Relaxed structures from a DFT study of these cases:
- MoCl5 adsorbed on a full inhibitor layer of butanethiol (bound by BuSH → C4H9S* + ½ H2; 5.7 per nm²) on bare Ru(0001)
- the reaction MoCl5 → MoCl4* + Cl* at a full inhibitor layer of butanethiol (bound by BuSH → C4H9S* + ½ H2; 5.7 per nm²) on bare Ru(0001)
- the reaction [C4H9S]* + MoCl5 → Cl* + [C4H9S]MoCl4 at a full inhibitor layer of butanethiol (bound by BuSH → C4H9S* + ½ H2; 5.7 per nm²) on bare Ru(0001)
- MoCl5 adsorbed on a full inhibitor layer of butanethiol (bound by BuSH → C4H9S* + ½ H2; 5.7 per nm²), less one molecule per cell, on bare Ru(0001)
- the reaction MoCl5 → MoCl5* (between the inhibitors) at a full inhibitor layer of butanethiol (bound by BuSH → C4H9S* + ½ H2; 5.7 per nm²), less one molecule per cell, on bare Ru(0001)
- the reaction [C4H9S]* + MoCl5 → Cl* + [C4H9S]MoCl4 at a full inhibitor layer of butanethiol (bound by BuSH → C4H9S* + ½ H2; 5.7 per nm²), less one molecule per cell, on bare Ru(0001)

They can include metastable forms and reference structures, such as a clean host or a free molecule. Learned potentials proposed many of the starting structures, and made any amorphous part.

A slab (C32ClH72Ru100S8), relaxed in r2SCAN+rVV10 with the first 50 atoms held:
213
Lattice="13.485 0 0 -6.7425 11.6784 0 0 0 32.5" pbc="T T F"
Ru 0 1.557 6
Ru 2.697 1.557 6
Ru 5.394 1.557 6
Ru 8.091 1.557 6
Ru 10.788 1.557 6
Ru -1.349 3.893 6
Ru 1.348 3.893 6
Ru 4.045 3.893 6
Ru 6.742 3.893 6
Ru 9.439 3.893 6
Ru -2.697 6.229 6
Ru 0 6.229 6
Ru 2.697 6.229 6
Ru 5.394 6.229 6
Ru 8.091 6.229 6
Ru -4.046 8.564 6
Ru -1.349 8.564 6
Ru 1.348 8.564 6
Ru 4.045 8.564 6
Ru 6.742 8.564 6
Ru -5.394 10.9 6
Ru -2.697 10.9 6
Ru 0 10.9 6
Ru 2.697 10.9 6
Ru 5.394 10.9 6
Ru 1.348 0.779 8.126
Ru 4.045 0.779 8.126
Ru 6.742 0.779 8.126
Ru 9.439 0.779 8.126
Ru 12.136 0.779 8.126
Ru 0 3.114 8.126
Ru 2.697 3.114 8.126
Ru 5.394 3.114 8.126
Ru 8.091 3.114 8.126
Ru 10.788 3.114 8.126
Ru -1.349 5.45 8.126
Ru 1.348 5.45 8.126
Ru 4.045 5.45 8.126
Ru 6.742 5.45 8.126
Ru 9.439 5.45 8.126
Ru -2.697 7.786 8.126
Ru 0 7.786 8.126
Ru 2.697 7.786 8.126
Ru 5.394 7.786 8.126
Ru 8.091 7.786 8.126
Ru -4.046 10.121 8.126
Ru -1.349 10.121 8.126
Ru 1.348 10.121 8.126
Ru 4.045 10.121 8.126
Ru 6.742 10.121 8.126
Ru 2.708 1.574 10.236
Ru 5.396 1.558 10.223
Ru 8.075 1.567 10.225
Ru 10.786 1.567 10.245
Ru 1.351 3.897 10.238
Ru 9.442 3.895 10.227
Ru -2.68 6.227 10.246
Ru 0.006 6.223 10.235
Ru 2.68 6.232 10.234
Ru 5.401 6.241 10.24
Ru 8.096 6.234 10.233
Ru -4.045 8.566 10.231
Ru 1.356 8.567 10.247
Ru 4.049 8.574 10.228
Ru -2.705 10.905 10.236
Ru 0.007 10.909 10.247
Ru 0.003 1.564 10.257
Ru -1.343 3.89 10.258
Ru 4.065 3.878 10.276
Ru 6.727 3.878 10.275
Ru -1.343 8.557 10.25
Ru 6.738 8.582 10.259
Ru -5.394 10.905 10.251
Ru 2.714 10.889 10.268
Ru 5.384 10.89 10.276
Ru 1.369 0.768 12.309
Ru 4.04 0.765 12.282
Ru 6.778 0.769 12.313
Ru 9.444 0.775 12.266
Ru 12.134 0.826 12.307
Ru 0.022 3.136 12.311
Ru 2.643 3.129 12.31
Ru 8.13 3.11 12.306
Ru 10.82 3.132 12.324
Ru 1.343 5.449 12.308
Ru 9.444 5.449 12.3
Ru -1.322 5.478 12.273
Ru 4.065 5.452 12.273
Ru 6.745 5.5 12.31
Ru -2.672 7.733 12.324
Ru 0.004 7.795 12.326
Ru 2.694 7.752 12.302
Ru 5.44 7.8 12.317
Ru 8.105 7.781 12.295
Ru -4.028 10.113 12.319
Ru -1.329 10.093 12.299
Ru 1.337 10.128 12.312
Ru 6.773 10.175 12.351
Ru 5.371 3.122 12.59
Ru 4.014 10.171 12.588
S 5.38 1.263 14.04
S 9.387 3.945 14.044
S 4.017 8.376 14.023
S -4.078 8.502 14.045
S 5.345 4.881 14.081
S -0.126 9.273 14.138
S 10.599 0.209 14.16
Cl 1.354 3.944 14.33
S -5.827 11.345 14.299
H -0.457 1.525 15.12
H 8.652 1.003 15.31
H -1.675 7.915 15.314
H 7.534 8.807 15.445
H -2.446 11.383 15.413
H 7.822 4.854 15.54
H 0.686 6.936 15.546
C 0.076 0.694 15.584
C 9.487 0.391 15.657
C 4.762 0.659 15.673
C 8.708 4.24 15.729
H 3.595 5.177 15.68
C 8.498 8.334 15.65
C -0.801 8.469 15.664
H 2.605 9.138 15.733
C 4.682 5.152 15.787
H 8.339 7.262 15.792
C 3.496 8.508 15.777
H 2.359 11.075 15.894
H 3.968 1.35 15.963
H 1.846 1.801 16.03
H 5.044 6.158 16.021
H 12.834 0.042 16.072
H 8.382 3.264 16.098
H 3.172 7.502 16.052
H 10.028 5.85 16.242
C 0.217 7.56 16.318
H -1.126 9.271 16.331
H 4.935 9.992 16.344
H -0.139 11.499 16.378
H 10.686 1.967 16.475
H -3.956 9.995 16.504
C 1.123 1.18 16.569
C 5.821 0.497 16.741
H 4.586 3.214 16.695
H 6.192 3.92 16.704
C 9.665 4.915 16.687
C 4.538 9.047 16.73
C 10.237 1.024 16.811
C 5.131 4.152 16.832
H 10.549 4.286 16.845
H 1.009 8.161 16.774
H 5.388 8.357 16.789
C -4.28 8.996 16.814
H 6.306 1.458 16.949
H -1.177 6.045 16.922
H 1.68 0.323 16.97
H 11.07 0.382 17.111
H -3.376 8.436 17.081
H -0.003 2.851 17.318
H 1.131 5.147 17.307
C -0.404 6.668 17.384
C 0.531 1.983 17.722
H 7.404 9.706 17.715
H 8.519 1.93 17.753
H 8.086 5.811 17.836
H -2.076 10.688 17.775
C 9.352 1.273 18.028
C 8.974 5.193 18.021
C -5.209 9.116 18.017
H 3.086 9.95 18.027
C -1.552 11.619 18.016
C 0.638 5.781 18.05
H -0.909 7.285 18.137
C 3.926 9.252 18.116
H -0.217 1.377 18.249
H 2.354 3.052 18.181
C 4.903 4.683 18.246
H 8.894 0.331 18.344
H 7.894 8.123 18.283
H 4.415 0.634 18.361
H 8.602 4.249 18.433
H 3.847 4.952 18.372
H 5.473 5.612 18.37
H 1.408 6.383 18.543
H 3.496 8.304 18.459
C 1.61 2.436 18.695
H -3.269 6.845 18.669
H 0.193 5.128 18.803
H 0.204 10.637 18.816
H 5.394 10.693 18.816
H 10.627 2.806 18.883
C 9.874 5.877 19.04
H -4.221 10.773 19.002
H 2.132 1.576 19.125
C -0.553 11.36 19.133
C 10.132 1.88 19.187
H 4.718 2.765 19.239
H 6.365 3.395 19.193
H -2.723 5.274 19.247
C -4.553 9.757 19.231
C 4.915 9.768 19.152
C 5.315 3.677 19.311
H 5.707 9.04 19.336
H 6.706 0.6 19.421
H 10.907 1.194 19.536
H 1.204 3.025 19.52
H -3.676 9.189 19.553
H 9.483 2.11 20.035
H 9.353 6.044 19.985
H -1.047 10.959 20.02
H -5.243 9.814 20.075
H 4.422 9.975 20.103
H 5.188 4.079 20.318

A slab (C32Cl5H72MoRu100S8, net moment 1.9 μB), relaxed in r2SCAN+rVV10 with the first 50 atoms held:
218
Lattice="13.485 0 0 -6.7425 11.6784 0 0 0 30" pbc="T T F"
Ru 0 1.557 6
Ru 2.697 1.557 6
Ru 5.394 1.557 6
Ru 8.091 1.557 6
Ru 10.788 1.557 6
Ru -1.349 3.893 6
Ru 1.348 3.893 6
Ru 4.045 3.893 6
Ru 6.742 3.893 6
Ru 9.439 3.893 6
Ru -2.697 6.229 6
Ru 0 6.229 6
Ru 2.697 6.229 6
Ru 5.394 6.229 6
Ru 8.091 6.229 6
Ru -4.046 8.564 6
Ru -1.349 8.564 6
Ru 1.348 8.564 6
Ru 4.045 8.564 6
Ru 6.742 8.564 6
Ru -5.394 10.9 6
Ru -2.697 10.9 6
Ru 0 10.9 6
Ru 2.697 10.9 6
Ru 5.394 10.9 6
Ru 1.348 0.779 8.126
Ru 4.045 0.779 8.126
Ru 6.742 0.779 8.126
Ru 9.439 0.779 8.126
Ru 12.136 0.779 8.126
Ru 0 3.114 8.126
Ru 2.697 3.114 8.126
Ru 5.394 3.114 8.126
Ru 8.091 3.114 8.126
Ru 10.788 3.114 8.126
Ru -1.349 5.45 8.126
Ru 1.348 5.45 8.126
Ru 4.045 5.45 8.126
Ru 6.742 5.45 8.126
Ru 9.439 5.45 8.126
Ru -2.697 7.786 8.126
Ru 0 7.786 8.126
Ru 2.697 7.786 8.126
Ru 5.394 7.786 8.126
Ru 8.091 7.786 8.126
Ru -4.046 10.121 8.126
Ru -1.349 10.121 8.126
Ru 1.348 10.121 8.126
Ru 4.045 10.121 8.126
Ru 6.742 10.121 8.126
Ru 5.388 1.557 10.24
Ru 8.092 1.551 10.243
Ru 10.788 1.557 10.234
Ru -1.36 3.892 10.242
Ru 6.737 3.899 10.247
Ru -2.706 6.242 10.22
Ru -0.005 6.225 10.23
Ru 5.403 6.233 10.242
Ru -4.044 8.57 10.24
Ru 4.051 8.563 10.234
Ru -5.39 10.908 10.249
Ru -2.705 10.9 10.242
Ru 0.003 10.906 10.247
Ru 2.703 10.907 10.23
Ru 0.008 1.545 10.251
Ru 2.683 1.559 10.254
Ru 1.359 3.886 10.25
Ru 4.042 3.891 10.254
Ru 9.444 3.895 10.255
Ru 2.699 6.232 10.262
Ru 8.095 6.232 10.259
Ru -1.356 8.554 10.256
Ru 1.354 8.558 10.255
Ru 6.745 8.566 10.262
Ru 5.395 10.899 10.262
Ru 12.184 0.747 12.346
Ru 1.353 0.769 12.304
Ru 4.013 0.758 12.319
Ru 6.781 0.781 12.319
Ru 9.447 0.76 12.314
Ru 0.012 3.121 12.311
Ru 5.405 3.097 12.322
Ru 10.789 3.101 12.322
Ru 8.082 3.157 12.311
Ru 4.042 5.422 12.318
Ru 9.428 5.429 12.319
Ru -1.354 5.453 12.288
Ru 1.321 5.468 12.311
Ru 6.743 5.464 12.284
Ru -2.706 7.771 12.333
Ru 0.004 7.802 12.325
Ru 2.7 7.77 12.33
Ru 5.429 7.765 12.335
Ru 8.065 7.789 12.336
Ru -4.051 10.136 12.326
Ru -1.342 10.114 12.31
Ru 1.336 10.133 12.315
Ru 4.047 10.117 12.312
Ru 6.76 10.159 12.291
Ru 2.697 3.139 12.359
S 5.363 1.485 14.022
S 10.775 1.517 14.042
S -0.138 4.651 14.042
S 4.093 8.572 14.014
S -4.021 8.606 14.093
S 0.037 9.323 14.063
S 3.589 4.263 14.282
S 8.654 4.371 14.256
H 7.321 6.286 14.97
H 2.258 6.056 15.237
H 5.766 10.473 15.229
H 6.471 4.751 15.259
C 7.436 5.26 15.333
H -4.332 10.566 15.436
H -1.889 4.242 15.538
H -2.673 9.943 15.495
H 9.013 1.316 15.591
C 2.627 5.099 15.612
C -3.728 9.671 15.602
C 10.09 1.191 15.735
C -0.873 4.594 15.72
C 4.804 1.471 15.776
H 3.83 1.967 15.757
H 1.787 4.441 15.839
H -1.441 6.658 15.824
C 4.385 8.93 15.791
H 6.523 8.99 15.789
H 10.307 0.134 15.909
C 0.333 9.182 15.878
H 4.642 0.417 16.012
H 1.193 8.514 15.977
C 5.693 9.679 15.985
H 3.52 9.519 16.11
H 1.444 10.997 16.079
H -0.289 11.187 16.197
H -0.312 3.84 16.28
H 4.364 7.968 16.306
H -0.548 8.678 16.28
C -0.852 5.94 16.409
H 0.176 6.314 16.444
H 5.825 3.205 16.501
C 0.541 10.546 16.502
H 6.777 1.731 16.613
H 10.364 3.123 16.585
H 4.402 5.822 16.589
C 5.765 2.137 16.735
C 8.004 5.238 16.742
H 9.011 5.675 16.719
C 10.607 2.087 16.837
C 3.5 5.251 16.841
H 11.695 2.013 16.934
C -4.025 9.031 16.939
H 8.397 8.782 17.009
H 8.122 4.2 17.078
H -3.471 8.092 17.05
H 3.83 4.262 17.174
H 6.943 7.003 17.304
C 5.801 10.298 17.381
H 6.767 10.805 17.47
H 5.055 11.095 17.472
C 7.138 6.01 17.724
H 2.449 6.935 17.657
H 6.162 5.524 17.807
H -2.461 5.593 17.805
C -1.387 5.806 17.835
H -4.141 10.975 17.875
H 8.866 1.611 18.008
Cl 1.335 2.422 18.025
C 2.737 5.925 17.975
H -2.572 10.207 18.007
C 0.626 10.514 18.03
C -3.651 10.01 18.058
C 9.942 1.748 18.172
C 5.275 1.942 18.167
H 4.236 2.28 18.24
H 1.81 5.37 18.151
H 2.776 10.333 18.204
H -0.914 4.939 18.305
H -1.589 7.931 18.274
H 1.928 8.785 18.275
H 5.243 0.871 18.394
H -0.268 10.026 18.433
H 0.596 11.546 18.391
H 10.323 0.791 18.541
H 6.388 8.532 18.498
H 4.649 8.81 18.481
C 5.621 9.307 18.522
C 1.874 9.835 18.57
C -1.115 7.036 18.687
H -0.041 7.226 18.758
H 9.693 3.767 18.91
H 6.096 3.748 19.029
H 8.753 6.618 19.034
H 7.178 2.36 19.139
C 7.776 6.132 19.099
H 4.476 6.526 19.138
C 6.13 2.669 19.192
C 10.173 2.833 19.212
H 11.238 3.032 19.336
C 3.535 5.985 19.269
C -4.02 9.509 19.446
H -5.098 9.354 19.53
H 5.691 9.808 19.487
H 3.771 4.976 19.617
H 7.924 5.15 19.551
H -1.49 6.901 19.703
H -3.526 8.562 19.674
H 1.902 9.867 19.66
H 7.158 6.718 19.782
Cl 12.826 0.724 20.033
H 2.971 6.478 20.062
H 5.776 2.478 20.205
H 9.776 2.546 20.187
H -3.732 10.233 20.208
Mo 0.988 2.215 20.477
Cl 0.546 4.441 20.549
Cl 3.106 1.448 20.684
Cl 0.62 2.018 22.761

A slab (C32Cl5H72MoRu100S8, net moment 2 μB), relaxed in r2SCAN+rVV10 with the first 50 atoms held:
218
Lattice="13.485 0 0 -6.7425 11.6784 0 0 0 30" pbc="T T F"
Ru 0 1.557 6
Ru 2.697 1.557 6
Ru 5.394 1.557 6
Ru 8.091 1.557 6
Ru 10.788 1.557 6
Ru -1.349 3.893 6
Ru 1.348 3.893 6
Ru 4.045 3.893 6
Ru 6.742 3.893 6
Ru 9.439 3.893 6
Ru -2.697 6.229 6
Ru 0 6.229 6
Ru 2.697 6.229 6
Ru 5.394 6.229 6
Ru 8.091 6.229 6
Ru -4.046 8.564 6
Ru -1.349 8.564 6
Ru 1.348 8.564 6
Ru 4.045 8.564 6
Ru 6.742 8.564 6
Ru -5.394 10.9 6
Ru -2.697 10.9 6
Ru 0 10.9 6
Ru 2.697 10.9 6
Ru 5.394 10.9 6
Ru 1.348 0.779 8.126
Ru 4.045 0.779 8.126
Ru 6.742 0.779 8.126
Ru 9.439 0.779 8.126
Ru 12.136 0.779 8.126
Ru 0 3.114 8.126
Ru 2.697 3.114 8.126
Ru 5.394 3.114 8.126
Ru 8.091 3.114 8.126
Ru 10.788 3.114 8.126
Ru -1.349 5.45 8.126
Ru 1.348 5.45 8.126
Ru 4.045 5.45 8.126
Ru 6.742 5.45 8.126
Ru 9.439 5.45 8.126
Ru -2.697 7.786 8.126
Ru 0 7.786 8.126
Ru 2.697 7.786 8.126
Ru 5.394 7.786 8.126
Ru 8.091 7.786 8.126
Ru -4.046 10.121 8.126
Ru -1.349 10.121 8.126
Ru 1.348 10.121 8.126
Ru 4.045 10.121 8.126
Ru 6.742 10.121 8.126
Ru 0.01 1.547 10.249
Ru 5.388 1.556 10.24
Ru 8.097 1.551 10.238
Ru 10.796 1.557 10.236
Ru 6.729 3.901 10.247
Ru -2.696 6.234 10.232
Ru -0.004 6.222 10.236
Ru 5.395 6.237 10.231
Ru -4.042 8.57 10.239
Ru 1.352 8.555 10.248
Ru 4.05 8.564 10.233
Ru -5.392 10.911 10.247
Ru -2.704 10.902 10.242
Ru 0.007 10.906 10.24
Ru 2.709 10.906 10.238
Ru 2.681 1.558 10.254
Ru -1.353 3.889 10.252
Ru 1.358 3.884 10.253
Ru 4.043 3.892 10.255
Ru 9.456 3.891 10.252
Ru 2.694 6.229 10.26
Ru 8.088 6.233 10.255
Ru -1.352 8.55 10.252
Ru 6.746 8.565 10.259
Ru 5.4 10.899 10.26
Ru 12.18 0.748 12.349
Ru 1.353 0.773 12.305
Ru 4.019 0.755 12.317
Ru 6.789 0.764 12.302
Ru 9.451 0.77 12.297
Ru 0.021 3.132 12.316
Ru 5.398 3.084 12.327
Ru 8.086 3.123 12.297
Ru 10.794 3.105 12.329
Ru -1.358 5.45 12.315
Ru 4.05 5.421 12.318
Ru 6.772 5.448 12.316
Ru 9.439 5.439 12.31
Ru 1.336 5.463 12.317
Ru -2.698 7.771 12.324
Ru 0.009 7.819 12.321
Ru 2.698 7.768 12.323
Ru 5.422 7.767 12.326
Ru 8.064 7.8 12.333
Ru -4.05 10.148 12.326
Ru -1.348 10.104 12.299
Ru 1.347 10.125 12.31
Ru 4.054 10.121 12.316
Ru 6.763 10.161 12.291
Ru 2.698 3.134 12.363
S 5.407 1.435 14.007
S 4.058 8.551 14
S 10.779 1.49 14.056
S -0.132 4.632 14.077
S 8.109 4.7 14.07
S -4.002 8.622 14.054
S 0.04 9.343 14.075
S 3.664 4.216 14.274
H 2.391 5.98 15.362
H 3.248 11.418 15.429
H 8.957 1.175 15.529
C 9.989 0.821 15.592
H -1.651 3.616 15.565
H -2.495 9.547 15.598
C -0.681 4.084 15.747
C 2.765 5.005 15.683
C 7.611 5.269 15.746
H 7.65 6.36 15.685
H 1.19 8.081 15.717
H 6.256 8.264 15.71
C -3.566 9.348 15.7
C 4.948 1.237 15.77
H 6.566 4.96 15.841
C 4.136 8.484 15.83
C 0.269 8.667 15.774
H -4.1 10.299 15.752
H 4.801 0.161 15.887
H 3.975 1.729 15.866
H 1.92 4.352 15.903
H -0.564 7.974 15.917
H 0.031 3.311 16.054
H 3.819 7.471 16.08
H 3.382 9.189 16.19
H 5.732 9.854 16.243
C 5.529 8.784 16.346
H -1.517 5.94 16.433
H 6.946 1.337 16.563
H 6.064 2.863 16.617
H 4.598 5.627 16.646
H 1.082 10.476 16.623
H 9.517 5.024 16.711
H -3.517 7.444 16.718
C 5.962 1.781 16.754
C -0.761 5.21 16.754
H 0.196 5.74 16.799
H 11.689 0.867 16.921
C 10.651 1.212 16.892
H 8.448 3.631 16.862
C 8.473 4.727 16.866
C 3.688 5.064 16.889
C -3.884 8.465 16.885
C 0.319 9.724 16.858
H -0.638 10.254 16.902
H 10.671 2.302 16.993
H 8.515 8.404 17.004
H 4.005 4.046 17.136
Cl -6.135 11.32 17.723
H 5.596 7.246 17.841
C 5.698 8.336 17.799
H 2.823 6.74 17.942
H 3.061 11.204 17.926
C 9.848 0.614 18.045
H 8.814 0.968 17.958
Cl 1.996 2.474 18.11
H -2.095 4.201 18.108
C -1.096 4.649 18.134
C 2.998 5.671 18.109
H 6.717 8.567 18.116
H -2.17 8.894 18.106
C 5.483 1.46 18.168
H 2.016 5.204 18.221
C 7.961 5.255 18.205
H 7.986 6.349 18.193
H 1.633 8.671 18.188
C -3.253 9.052 18.151
C 0.612 9.066 18.206
H -3.404 10.137 18.154
H 5.427 0.372 18.278
H 4.457 1.817 18.278
H 6.905 4.981 18.306
H -0.038 8.194 18.325
H -0.4 3.839 18.362
H 3.693 8.76 18.542
C 4.735 8.987 18.778
H 4.865 10.07 18.775
H -1.671 6.552 19.02
H 7.375 1.716 19.222
H 6.33 3.138 19.239
C -1.022 5.698 19.232
C 6.336 2.047 19.277
H 4.795 5.878 19.324
H 0 6.072 19.339
H 1.039 10.898 19.292
C 10.403 0.958 19.417
H 8.75 3.645 19.424
C 8.747 4.736 19.398
H 9.785 5.071 19.361
C 3.79 5.455 19.391
C -3.818 8.466 19.435
C 0.434 9.996 19.397
H 10.522 2.037 19.537
H -3.706 7.38 19.463
H -4.879 8.704 19.539
H -0.608 10.305 19.504
H 11.381 0.503 19.579
Mo 1.195 0.761 19.64
H 3.88 4.386 19.596
H 4.926 8.648 19.797
H 9.744 0.601 20.212
H -1.319 5.281 20.195
H 3.295 5.918 20.247
H 5.947 1.753 20.253
H 8.319 5.091 20.336
H -3.314 8.88 20.309
H 0.73 9.502 20.324
Cl 3.254 0.413 20.497
Cl -0.027 2.347 20.698
Cl 6.995 10.728 20.957

A slab (C32H72Ru100S8), relaxed in r2SCAN+rVV10 with the first 50 atoms held:
212
Lattice="13.485 0 0 -6.7425 11.6784 0 0 0 27.5" pbc="T T F"
Ru 0 1.557 6
Ru 2.697 1.557 6
Ru 5.394 1.557 6
Ru 8.091 1.557 6
Ru 10.788 1.557 6
Ru -1.349 3.893 6
Ru 1.348 3.893 6
Ru 4.045 3.893 6
Ru 6.742 3.893 6
Ru 9.439 3.893 6
Ru -2.697 6.229 6
Ru 0 6.229 6
Ru 2.697 6.229 6
Ru 5.394 6.229 6
Ru 8.091 6.229 6
Ru -4.046 8.564 6
Ru -1.349 8.564 6
Ru 1.348 8.564 6
Ru 4.045 8.564 6
Ru 6.742 8.564 6
Ru -5.394 10.9 6
Ru -2.697 10.9 6
Ru 0 10.9 6
Ru 2.697 10.9 6
Ru 5.394 10.9 6
Ru 1.348 0.779 8.126
Ru 4.045 0.779 8.126
Ru 6.742 0.779 8.126
Ru 9.439 0.779 8.126
Ru 12.136 0.779 8.126
Ru 0 3.114 8.126
Ru 2.697 3.114 8.126
Ru 5.394 3.114 8.126
Ru 8.091 3.114 8.126
Ru 10.788 3.114 8.126
Ru -1.349 5.45 8.126
Ru 1.348 5.45 8.126
Ru 4.045 5.45 8.126
Ru 6.742 5.45 8.126
Ru 9.439 5.45 8.126
Ru -2.697 7.786 8.126
Ru 0 7.786 8.126
Ru 2.697 7.786 8.126
Ru 5.394 7.786 8.126
Ru 8.091 7.786 8.126
Ru -4.046 10.121 8.126
Ru -1.349 10.121 8.126
Ru 1.348 10.121 8.126
Ru 4.045 10.121 8.126
Ru 6.742 10.121 8.126
Ru 5.389 1.555 10.238
Ru 8.097 1.55 10.241
Ru 10.793 1.558 10.235
Ru 6.732 3.902 10.246
Ru -2.697 6.233 10.233
Ru -0.005 6.224 10.238
Ru 5.395 6.235 10.233
Ru -4.043 8.571 10.237
Ru 4.052 8.565 10.235
Ru -5.39 10.911 10.248
Ru -2.705 10.901 10.246
Ru 0.006 10.904 10.243
Ru 2.706 10.905 10.233
Ru 0.008 1.547 10.257
Ru 2.681 1.559 10.255
Ru -1.354 3.889 10.251
Ru 1.358 3.884 10.254
Ru 4.044 3.891 10.257
Ru 9.455 3.89 10.252
Ru 2.697 6.23 10.269
Ru 8.088 6.233 10.255
Ru -1.35 8.552 10.252
Ru 1.357 8.555 10.256
Ru 6.745 8.564 10.26
Ru 5.398 10.901 10.263
Ru 1.355 0.769 12.306
Ru 4.029 0.765 12.316
Ru 6.788 0.763 12.306
Ru 9.452 0.766 12.298
Ru 0.016 3.127 12.319
Ru 5.4 3.086 12.316
Ru 8.077 3.123 12.294
Ru 10.791 3.106 12.33
Ru -1.357 5.449 12.31
Ru 4.052 5.418 12.323
Ru 6.778 5.444 12.309
Ru 9.438 5.446 12.308
Ru 1.34 5.466 12.31
Ru -2.689 7.768 12.321
Ru 0.008 7.816 12.326
Ru 2.701 7.767 12.334
Ru 5.424 7.768 12.329
Ru 8.066 7.797 12.332
Ru -4.052 10.147 12.333
Ru -1.352 10.113 12.299
Ru 1.343 10.125 12.311
Ru 4.054 10.12 12.315
Ru 6.762 10.162 12.289
Ru 12.179 0.752 12.356
Ru 2.7 3.135 12.364
S 5.402 1.462 14.031
S -3.998 8.6 14.047
S 4.098 8.577 14.019
S 10.735 1.522 14.069
S -0.155 4.629 14.08
S 8.121 4.672 14.091
S 0.055 9.338 14.08
S 3.626 4.24 14.305
H 2.314 6.069 15.246
H 6.516 9.138 15.358
H 8.816 1.39 15.476
H -1.852 3.808 15.503
C 9.842 1.042 15.63
H 3.692 1.66 15.64
H 6.304 4.846 15.612
C 2.679 5.114 15.632
H 7.283 6.328 15.583
H 3.097 11.626 15.612
C 4.683 1.2 15.708
C -0.852 4.183 15.724
C 7.324 5.237 15.656
H 1.465 8.382 15.727
C -3.629 9.306 15.716
H -2.572 9.581 15.653
H 5.633 10.61 15.72
H 4.561 0.118 15.79
C 0.457 8.803 15.794
C 4.454 8.814 15.814
H -4.225 10.221 15.777
H 1.82 4.484 15.868
H -0.238 7.991 16.019
C 5.756 9.564 16.026
H -0.241 3.354 16.095
H 4.497 7.81 16.245
H 3.588 9.339 16.228
H -1.512 6.141 16.27
H 0.973 10.769 16.512
H 4.485 5.821 16.556
H 5.644 2.846 16.689
C -0.87 5.353 16.684
H 9.118 5.103 16.824
C 3.57 5.293 16.849
H 0.136 5.779 16.765
H -3.349 7.445 16.766
C 0.357 9.917 16.819
H 6.485 1.31 16.879
C 10.455 1.6 16.896
C 5.492 1.773 16.85
H 10.456 2.693 16.853
H 8.105 3.665 16.889
C 8.077 4.762 16.881
H 8.511 8.1 16.864
C -3.916 8.377 16.875
H -0.677 10.282 16.861
H 11.504 1.289 16.975
H 3.896 4.312 17.217
C 6.239 9.471 17.473
H 2.493 7.005 17.577
H 7.203 9.983 17.552
H 6.427 8.417 17.712
H 8.648 1.523 18.049
H -2.418 4.665 18.011
C 2.876 6.056 17.972
H 9.607 0.061 18.14
C 9.678 1.154 18.131
H 3.758 1.963 18.106
C -1.362 4.946 18.071
C 4.766 1.537 18.174
H 6.374 4.982 18.17
C 7.43 5.271 18.164
H 7.443 6.366 18.162
C -3.569 9.055 18.203
H 1.864 9.254 18.208
C 0.78 9.422 18.203
H -3.948 10.083 18.189
H 4.628 0.459 18.315
H 1.997 5.491 18.302
H -2.478 9.141 18.283
H 5.08 11.107 18.277
H -0.829 4.045 18.396
H 0.326 8.442 18.386
H 4.318 9.532 18.498
C 5.277 10.056 18.496
H -1.64 6.98 18.766
H 4.669 6.903 18.851
C -1.175 6.051 19.102
C 3.792 6.326 19.158
H 0.831 11.363 19.171
H 5.58 3.213 19.28
H -0.114 6.255 19.264
C 0.399 10.374 19.328
C 10.299 1.643 19.432
C 5.492 2.128 19.373
H 10.365 2.732 19.448
C 8.116 4.751 19.419
H 9.17 5.04 19.438
H -3.819 7.282 19.431
C -4.129 8.328 19.417
H 8.263 8.346 19.408
H -0.686 10.495 19.387
H 6.503 1.723 19.459
H 8.074 3.661 19.462
H 5.686 9.996 19.507
H 11.311 1.25 19.555
H 4.151 5.392 19.598
H 3.281 6.889 19.942
H -1.615 5.786 20.066
H 9.713 1.33 20.299
H 4.969 1.914 20.307
H 7.647 5.141 20.325
H -3.794 8.788 20.349
H 0.746 10.006 20.296
